Relaxed surfaces of PoTi2O6 (Pbcn)

Miller indices refer to the conventional cell with roughly a = 14.4 Å, b = 5.5 Å, c = 5.2 Å. A slab's termination, or an adsorbate's site, needn't be the most stable one. Unless it was free, the lattice is the bulk crystal's, which may come from another functional.

A (100) slab (24 O, 4 Po and 8 Ti atoms), relaxed in r2SCAN:
36
Lattice="5.1638 0 0 0 5.4993 0 0 0 29.1159" pbc="T T F"
Po 3.787 1.245 7.784
O 4.693 5.069 8.51
O 2.855 3.019 8.614
O 2.167 0.548 8.722
O 0.072 2.272 8.781
Ti 4.231 3.802 9.725
Ti 1.63 1.889 9.935
O 0.803 3.553 10.726
O 3.327 2.07 10.894
O 0.78 0.776 11.139
O 3.384 4.793 11.068
Ti 4.181 0.943 12.064
Ti 1.64 4.57 12.081
O 2.737 0.359 13.186
O 0.153 5.099 13.193
O 2.143 3.256 13.32
O 4.719 2.238 13.376
Po 3.893 3.958 14.532
Po 1.271 1.541 14.584
O 0.445 3.262 15.74
O 3.021 2.244 15.796
O 5.011 0.4 15.923
O 2.427 5.14 15.93
Ti 3.524 0.929 17.035
Ti 0.982 4.556 17.052
O 1.779 0.706 18.048
O 4.384 4.723 17.977
O 1.837 3.429 18.222
O 4.361 1.946 18.39
Ti 3.534 3.61 19.181
Ti 0.933 1.697 19.391
O 5.092 3.228 20.335
O 2.997 4.951 20.394
O 2.308 2.481 20.502
O 0.47 0.43 20.606
Po 1.377 4.254 21.332

A (100) slab (24 O, 4 Po and 8 Ti atoms), relaxed in r2SCAN with the first 16 atoms held:
36
Lattice="5.1638 0 0 0 5.4993 0 0 0 28.9588" pbc="T T F"
O 2.43 2.37 11.824
O 5.012 3.129 11.824
O 0.44 0.507 11.981
O 3.022 4.993 11.981
Po 3.873 1.209 13.191
Po 1.291 4.29 13.191
O 2.142 0.507 14.401
O 4.724 4.993 14.401
O 0.152 2.37 14.558
O 2.734 3.129 14.558
Ti 1.612 1.809 15.674
Ti 4.193 3.69 15.674
O 3.359 2.021 16.656
O 0.777 3.478 16.656
O 0.777 0.729 16.933
O 3.359 4.771 16.933
O 0.058 0.487 7.473
O 2.64 5.012 7.473
Ti 3.789 0.577 8.513
Ti 1.208 4.922 8.513
O 1.905 0.752 9.535
O 4.487 4.748 9.535
O 4.382 2.046 9.693
O 1.8 3.454 9.693
Ti 0.899 1.894 10.705
Ti 3.48 3.605 10.705
Ti 4.185 0.929 17.915
Ti 1.603 4.57 17.915
O 2.683 0.445 19
O 0.101 5.054 19
O 4.788 2.292 19.125
O 2.207 3.207 19.125
Po 1.527 1.709 20.431
Po 4.109 3.79 20.431
O 3.264 2.099 21.405
O 0.682 3.4 21.405

A (310) slab (72 O, 12 Po and 24 Ti atoms), relaxed in r2SCAN:
108
Lattice="5.1638 0 0 0 21.9088 0 0 0 24.4963" pbc="T T F"
O 3.237 10.733 7.3
O 4.509 21.687 7.3
O 4.698 7.079 7.43
O 3.048 18.033 7.43
O 2.471 3.483 7.611
O 0.111 14.437 7.611
Po 1.234 5.995 7.861
O 2.172 8.08 7.907
Po 1.348 16.949 7.861
O 0.41 19.034 7.907
O 1.823 0.772 8.083
O 0.041 4.19 8.147
Ti 1.759 9.894 8.112
O 0.759 11.726 8.083
O 2.541 15.144 8.147
Ti 0.823 20.849 8.112
Ti 1.12 2.515 8.41
Ti 1.462 13.469 8.41
Ti 3.604 0.272 8.777
Ti 4.142 11.226 8.777
O 4.438 1.957 8.912
O 3.308 12.911 8.912
O 0.058 9.517 8.972
O 2.524 20.471 8.972
Ti 3.59 3.839 9.085
Ti 4.155 14.793 9.085
O 3.019 5.61 9.165
O 4.727 16.564 9.165
Po 3.986 7.687 9.263
Po 3.76 18.641 9.263
O 2.689 10.132 9.616
O 5.056 21.087 9.616
O 0.538 6.446 9.782
O 2.044 17.4 9.782
O 1.883 2.938 9.974
O 0.699 13.893 9.974
O 4.368 3.838 10.944
O 3.377 14.792 10.944
O 3.045 0.369 11.013
O 4.7 11.323 11.013
O 2.433 7.681 11.252
O 0.149 18.635 11.252
O 0.448 1.196 11.647
Po 1.195 10.086 11.567
O 2.134 12.15 11.647
Po 1.386 21.04 11.567
Ti 0.912 2.99 11.711
O 5.029 8.266 11.692
Ti 1.67 13.945 11.711
O 2.717 19.22 11.692
O 1.808 4.893 11.915
Ti 1.027 6.576 11.887
O 0.774 15.847 11.915
Ti 1.555 17.53 11.887
Ti 3.609 4.379 12.609
O 4.39 6.062 12.581
Ti 4.137 15.333 12.609
O 3.356 17.016 12.581
O 2.447 2.688 12.804
Ti 3.493 7.964 12.786
O 3.03 9.759 12.849
O 0.135 13.643 12.804
Ti 4.252 18.918 12.786
O 4.716 20.713 12.849
Po 3.777 0.869 12.929
Po 3.968 11.823 12.929
O 5.015 3.273 13.245
O 2.731 14.228 13.245
O 0.463 10.585 13.483
O 2.118 21.54 13.483
O 1.786 7.117 13.553
O 0.796 18.071 13.553
O 4.465 8.016 14.522
O 3.281 18.971 14.522
O 3.12 4.508 14.714
O 4.626 15.463 14.714
O 0.107 0.822 14.88
O 2.474 11.777 14.88
Po 1.404 3.268 15.234
Po 1.178 14.222 15.234
O 0.437 5.345 15.332
O 2.145 16.299 15.332
Ti 1.008 7.115 15.411
Ti 1.573 18.07 15.411
O 2.64 1.437 15.524
O 5.106 12.392 15.524
O 1.856 8.998 15.584
O 0.726 19.952 15.584
Ti 1.022 10.682 15.72
Ti 1.56 21.637 15.72
Ti 3.702 8.44 16.087
Ti 4.043 19.394 16.087
O 2.623 6.765 16.349
O 5.123 17.719 16.349
Ti 4.34 1.06 16.384
O 4.405 10.183 16.413
Ti 3.405 12.015 16.384
O 3.341 21.137 16.413
O 4.754 2.875 16.589
Po 3.816 4.96 16.635
O 2.992 13.829 16.589
Po 3.93 15.914 16.635
O 5.053 7.471 16.885
O 2.693 18.426 16.885
O 2.116 3.876 17.067
O 0.466 14.83 17.067
O 0.655 0.222 17.196
O 1.927 11.176 17.196

A (311) slab (96 O, 16 Po and 32 Ti atoms), relaxed in r2SCAN:
144
Lattice="7.5436 0 0 3.0604 18.3126 0 0 0 26.5776" pbc="T T F"
O 8.448 17.372 7.398
O 7.558 1.018 7.498
O 4.822 11.042 7.508
O 6.024 13.692 7.906
O 1.092 4.713 8.029
O 9.117 9.94 8.007
O 5.68 16.469 7.987
O 5.865 4.402 8.139
O 2.121 7.169 8.18
Ti 9.974 17.771 8.31
O 3.444 0.953 8.416
Po 6.499 11.79 8.419
O 3.305 13.605 8.394
Ti 4.774 14.916 8.544
O 3.016 16.01 8.605
Ti 7.066 17.419 8.635
Po 1.428 2.012 8.706
Po 5.01 2.554 8.784
O 3.375 3.736 8.793
O 6.938 6.974 8.838
Ti 8.487 8.433 8.827
Po 3.162 11.167 8.787
Ti 2.541 5.538 8.898
Ti 7.183 5.063 9.103
O 6.739 9.385 9.3
Ti 9.404 14.467 9.283
Ti 5.415 8.058 9.46
O 3.992 9.322 9.525
O 8.539 12.81 9.464
O 7.872 15.604 9.586
O 5.782 0.006 9.651
O 1.002 0.249 9.673
O 4.222 6.387 9.734
O 7.451 3.103 9.869
O 5.336 11.997 10.079
O 5.045 14.96 10.331
O 1.452 5.585 10.366
O 1.51 8.659 10.569
O 6.53 17.432 10.593
O 5.074 2.477 10.863
O 2.425 2.099 11.034
O 6.225 5.005 10.995
O 9.909 14.254 11.027
O 2.665 11.285 11.051
O 5.502 7.867 11.256
Ti 6.881 15.536 11.253
Ti 4.793 5.99 11.504
Ti 8.897 12.553 11.494
Po 1.831 0.086 11.589
O 7.52 11.288 11.555
O 3.116 16.929 11.595
Ti 6.871 3.157 11.746
O 7.091 13.703 11.669
Po 3.334 9.256 11.84
O 3.495 4.616 11.916
Ti 5.798 12.296 11.898
Po 8.9 18.193 11.86
O 7.396 1.405 12
Po 7.43 9.189 11.981
Ti 3.824 15.212 11.952
Ti 3.66 2.779 12.237
Ti 1.695 5.693 12.223
O 3.131 7.008 12.401
O 5.138 10.508 12.377
O 5.438 15.979 12.519
O 8.142 16.214 12.481
O 0.697 4.038 12.632
O 7.941 6.984 12.559
O 4.389 13.285 12.622
O 3.927 0.864 12.864
O 1.652 9.658 13.108
O 5.491 3.196 13.213
O 9.122 12.795 13.365
O 5.418 6.333 13.47
O 3.142 15.127 13.713
O 6.372 11.953 13.946
O 2.681 2.706 13.955
O 6.673 9.007 14.019
O 1.631 0.012 14.059
O 9.532 18.09 14.097
O 1.931 5.483 14.2
O 3.939 8.984 14.177
Ti 3.409 13.212 14.34
Ti 5.374 10.298 14.355
Ti 3.245 0.779 14.625
Po 7.183 6.802 14.596
O 7.217 14.586 14.577
Ti 1.271 3.695 14.68
Po 3.735 6.735 14.738
O 3.575 11.376 14.661
Po 8.773 16.111 14.718
Ti 7.742 12.834 14.832
O 7.522 2.289 14.909
O 7.093 4.704 15.023
Po 5.239 15.905 14.988
O 7.014 17.375 14.983
Ti 5.716 3.438 15.083
Ti 2.276 10.001 15.073
Ti 0.189 0.455 15.324
O 1.567 8.124 15.322
O 4.404 4.706 15.526
O 4.645 13.892 15.543
O 4.704 1.737 15.551
O 8.388 10.987 15.582
O 9.539 13.514 15.714
O 5.56 7.333 16.009
O 3.599 16.872 15.984
O 2.024 1.031 16.247
O 5.618 10.406 16.212
O 1.734 3.994 16.498
O 7.162 12.888 16.709
O 2.847 9.604 16.843
O 6.067 15.742 16.905
O 8.831 15.986 16.926
O 6.741 0.387 16.992
O 6.074 3.181 17.113
O 3.077 6.669 17.052
Ti 1.654 7.933 17.117
Ti 5.209 1.524 17.295
O 7.874 6.606 17.277
Ti 7.43 10.928 17.475
O 7.675 9.017 17.74
Ti 4.529 10.454 17.679
Po 3.907 4.824 17.791
Ti 6.126 7.558 17.751
O 3.694 12.255 17.784
Po 9.603 13.437 17.794
Po 5.641 13.979 17.871
Ti 3.064 16.885 17.943
Ti 2.296 1.075 18.034
O 7.114 18.293 17.973
O 3.765 2.386 18.183
Po 8.114 4.202 18.159
O 3.626 15.038 18.161
Ti 7.7 16.533 18.267
O 4.949 8.822 18.398
O 8.748 11.589 18.439
O 5.977 11.278 18.549
O 5.496 6.051 18.571
O 4.45 17.835 18.59
O 1.045 2.299 18.671
O 2.247 4.949 19.069
O 7.055 14.973 19.08
O 9.226 16.932 19.179

A (211) slab (96 O, 16 Po and 32 Ti atoms), relaxed in r2SCAN:
144
Lattice="7.5436 0 0 -0.4743 16.2634 0 0 0 28.6561" pbc="T T F"
O 5.211 10.861 7.286
O 5.685 8.109 7.848
Po 6.877 12.127 7.795
O 4.686 5.652 8.15
O 3.596 2.041 8.247
O 1.905 5.384 8.241
Ti 4.538 9.52 8.269
O 2.918 8 8.424
O 1.451 0.086 8.492
O 0.137 10.418 8.502
O 0.985 13.225 8.686
O 2.832 10.412 8.822
Ti 6.134 6.685 8.876
Ti 1.444 9.102 8.943
O 6.962 4.869 9.062
Ti 3.227 6.206 9.09
O 7.029 2.079 9.153
Po 1.068 3.723 9.237
O 5.778 15.526 9.158
Ti 2.989 0.674 9.312
Po 5.041 3.213 9.33
O 0.249 7.635 9.515
O 5.942 12.702 9.451
Ti 0.084 0.349 9.704
O 3.093 15.176 9.77
O 5.102 9.995 9.944
Ti 4.787 14.231 10.022
O 3.444 4.43 10.222
O 3.422 12.841 10.156
Ti 1.64 13.76 10.219
O 5.001 6.958 10.284
O 1.816 1.391 10.535
O 4.581 1.583 10.526
O 1.469 9.373 10.767
Po 3.358 10.917 10.935
O 2.249 6.506 10.961
O 0.338 14.957 10.952
Po 6.92 10.723 11.197
O 1.08 4.003 11.314
O 1.157 12.19 11.257
Ti 0.862 7.564 11.436
O 5.956 3.68 11.525
O 7.067 0.698 11.634
O 5.073 14.511 11.759
O 7.058 6.311 12.003
O 6.689 8.749 11.955
Ti 2.858 4.83 12.058
Ti 5.203 7.484 12.086
O 3.972 8.795 12.142
O 5.229 11.586 12.115
Po 5.376 1.742 12.499
O 3.405 3.165 12.622
Ti 7.195 4.541 12.58
O 2.384 13.874 12.642
Ti 6.894 15.203 12.631
O 3.592 0.361 12.691
Po 1.819 1.655 12.744
O 4.176 5.913 12.823
O 1.491 8.205 13.175
O 2.655 11.045 13.231
O -0.059 11.007 13.282
Ti 1.383 12.451 13.343
O 7.112 13.458 13.338
Ti 3.735 14.938 13.29
O 1.506 5.128 13.482
O -0.078 2.789 13.57
O 5.446 15.875 13.742
O 0.618 16.081 13.714
Ti 5.785 12.108 13.913
O 5.48 7.572 14.054
Po 3.227 9.204 14.153
O 6.183 4.761 14.289
O 4.421 13.245 14.367
Po -0.167 8.802 14.503
O 5.124 10.434 14.602
Ti 4.819 5.898 14.743
O 2.442 1.925 14.942
O 5.158 2.131 14.914
O 3.139 15.217 15.087
O 1.554 12.878 15.174
O 3.492 4.548 15.318
Ti 1.677 5.555 15.314
Ti 6.869 3.068 15.366
O 0.405 6.961 15.425
O 3.119 6.999 15.374
O 1.569 9.801 15.481
O 6.428 12.093 15.833
Po 1.715 0.088 15.912
O 7.487 1.381 15.966
Ti 3.71 2.803 16.025
O 0.676 4.132 16.014
O -0.345 14.841 16.034
Ti 3.409 13.465 16.076
Po 5.702 0.001 16.157
O 5.375 6.42 16.541
O 6.632 9.211 16.514
Ti 5.401 10.522 16.57
Ti 0.202 13.177 16.598
O 3.915 9.257 16.701
O 3.546 11.695 16.653
O 5.531 3.495 16.897
O 4.012 1.045 17.022
O 4.648 14.326 17.131
Ti 2.199 10.442 17.22
O 1.98 14.003 17.342
O 1.903 5.816 17.399
Po 3.684 7.283 17.459
O 2.723 3.049 17.704
Po 7.246 7.089 17.721
O 0.811 11.501 17.695
O 1.591 8.633 17.889
O 6.498 0.16 18.13
O 1.719 0.351 18.121
Ti 1.42 4.247 18.437
O 5.603 11.048 18.373
O -0.384 13.576 18.435
O 7.182 5.166 18.5
Ti 5.817 3.775 18.634
O 5.502 8.011 18.712
O -0.032 2.83 18.886
Ti 3.451 1.394 18.952
O 2.812 10.371 19.142
O 4.662 5.305 19.205
Ti 0.546 1.069 19.344
Po 5.563 14.793 19.326
Po 1.993 14.283 19.419
O 4.826 2.48 19.498
O 3.575 15.927 19.504
Ti -0.167 11.8 19.566
O 3.642 13.137 19.594
Ti 1.617 8.904 19.714
O 0.228 7.594 19.834
Ti 4.47 11.321 19.78
O 2.076 4.781 19.971
O 2.084 1.657 20.164
O 2.923 7.588 20.154
O 0.143 10.006 20.232
Ti 6.066 8.486 20.387
O 1.155 12.622 20.415
O 7.008 15.965 20.409
O 5.918 12.354 20.507
O 4.919 9.897 20.808
Po 3.727 5.879 20.861
O 5.393 7.145 21.37
